Relaxed surfaces of Ni5GeSb (Cmcm)

Miller indices refer to the conventional cell with roughly a = 3.5 Å, b = 30.9 Å, c = 3.5 Å. A slab's termination, or an adsorbate's site, needn't be the most stable one. Unless it was free, the lattice is the bulk crystal's, which may come from another functional.

A (010) slab (2 Ge, 10 Ni and 2 Sb atoms), relaxed in RPBE:
14
Lattice="3.5333 0 0 0 3.5606 0 0 0 26.9362" pbc="T T F"
Sb 0 2.67 7.058
Ni 0 0.89 8.922
Ni 1.767 2.67 8.928
Ge 1.767 0.89 10.736
Ni 0 2.67 10.767
Ni 0 0.89 12.581
Ni 1.767 2.67 12.566
Ni 1.767 0.89 14.37
Ni 0 2.67 14.356
Ni 0 0.89 16.17
Ge 1.767 2.67 16.2
Ni 1.767 0.89 18.008
Ni 0 2.67 18.014
Sb 0 0.89 19.879

A (010) slab with O added as an adsorbate (4 Ge, 20 Ni, 1 O and 4 Sb atoms), relaxed in RPBE with the first 22 atoms held:
29
Lattice="3.5333 3.5606 0 -3.5333 3.5606 0 0 0 26.9362" pbc="T T F"
Sb 0 2.67 5.808
Sb 0 6.231 5.808
Ni 0 0.89 7.672
Ni -1.767 2.67 7.678
Ni 1.767 2.67 7.678
Ni 0 4.451 7.672
Ni 0 2.67 9.517
Ge -1.767 4.451 9.486
Ge 1.767 4.451 9.486
Ni 0 6.231 9.517
Ni 0 0.89 11.331
Ni -1.767 2.67 11.316
Ni 1.767 2.67 11.316
Ni 0 4.451 11.331
Ni 0 2.67 13.106
Ni -1.767 4.451 13.12
Ni 1.767 4.451 13.12
Ni 0 6.231 13.106
Ni 0 0.89 14.92
Ni 0 4.451 14.92
Ge -1.767 2.67 14.95
Ge 1.767 2.67 14.95
Ni 0 2.67 16.682
Ni 0 6.231 16.691
Ni -1.767 4.451 16.816
Ni 1.767 4.451 16.816
Sb 0 0.908 18.715
Sb 0 4.433 18.715
O 0 2.67 19.753

A (010) slab with O added as an adsorbate (4 Ge, 20 Ni, 1 O and 4 Sb atoms), relaxed in RPBE with the first 22 atoms held:
29
Lattice="3.5333 3.5606 0 -3.5333 3.5606 0 0 0 26.9362" pbc="T T F"
Sb 0 2.67 5.808
Sb 0 6.231 5.808
Ni 0 0.89 7.672
Ni -1.767 2.67 7.678
Ni 1.767 2.67 7.678
Ni 0 4.451 7.672
Ni 0 2.67 9.517
Ge -1.767 4.451 9.486
Ge 1.767 4.451 9.486
Ni 0 6.231 9.517
Ni 0 0.89 11.331
Ni -1.767 2.67 11.316
Ni 1.767 2.67 11.316
Ni 0 4.451 11.331
Ni 0 2.67 13.106
Ni -1.767 4.451 13.12
Ni 1.767 4.451 13.12
Ni 0 6.231 13.106
Ni 0 0.89 14.92
Ni 0 4.451 14.92
Ge -1.767 2.67 14.95
Ge 1.767 2.67 14.95
Ni 0 2.687 16.772
Ni -1.751 4.451 16.766
Ni 1.751 4.451 16.766
Ni 0 6.215 16.772
Sb 0 0.89 18.552
Sb 0 4.451 18.659
O 0 0.89 20.399

A (010) slab with OH added as an adsorbate (4 Ge, 1 H, 20 Ni, 1 O and 4 Sb atoms), relaxed in RPBE with the first 22 atoms held:
30
Lattice="3.5333 3.5606 0 -3.5333 3.5606 0 0 0 26.9362" pbc="T T F"
Sb 0 2.67 5.808
Sb 0 6.231 5.808
Ni 0 0.89 7.672
Ni -1.767 2.67 7.678
Ni 1.767 2.67 7.678
Ni 0 4.451 7.672
Ni 0 2.67 9.517
Ge -1.767 4.451 9.486
Ge 1.767 4.451 9.486
Ni 0 6.231 9.517
Ni 0 0.89 11.331
Ni -1.767 2.67 11.316
Ni 1.767 2.67 11.316
Ni 0 4.451 11.331
Ni 0 2.67 13.106
Ni -1.767 4.451 13.12
Ni 1.767 4.451 13.12
Ni 0 6.231 13.106
Ni 0 0.89 14.92
Ni 0 4.451 14.92
Ge -1.767 2.67 14.95
Ge 1.767 2.67 14.95
Ni 0.001 2.692 16.771
Ni -1.744 4.447 16.765
Ni 1.743 4.452 16.765
Ni -0.003 6.211 16.784
Sb 0 0.891 18.512
Sb -0.001 4.448 18.656
O -0.021 0.693 20.548
H 0.019 1.581 20.952

A (010) slab with OH added as an adsorbate (4 Ge, 1 H, 20 Ni, 1 O and 4 Sb atoms), relaxed in RPBE with the first 22 atoms held:
30
Lattice="3.5333 3.5606 0 -3.5333 3.5606 0 0 0 26.9362" pbc="T T F"
Sb 0 2.67 5.808
Sb 0 6.231 5.808
Ni 0 0.89 7.672
Ni -1.767 2.67 7.678
Ni 1.767 2.67 7.678
Ni 0 4.451 7.672
Ni 0 2.67 9.517
Ge -1.767 4.451 9.486
Ge 1.767 4.451 9.486
Ni 0 6.231 9.517
Ni 0 0.89 11.331
Ni -1.767 2.67 11.316
Ni 1.767 2.67 11.316
Ni 0 4.451 11.331
Ni 0 2.67 13.106
Ni -1.767 4.451 13.12
Ni 1.767 4.451 13.12
Ni 0 6.231 13.106
Ni 0 0.89 14.92
Ni 0 4.451 14.92
Ge -1.767 2.67 14.95
Ge 1.767 2.67 14.95
Ni -0.008 6.231 16.673
Ni 0.022 2.67 16.776
Ni -1.765 4.433 16.802
Ni 1.768 4.468 16.802
Sb 0.01 0.857 18.675
Sb 0.01 4.484 18.675
O 0.423 2.67 20.105
H -0.185 2.67 20.87
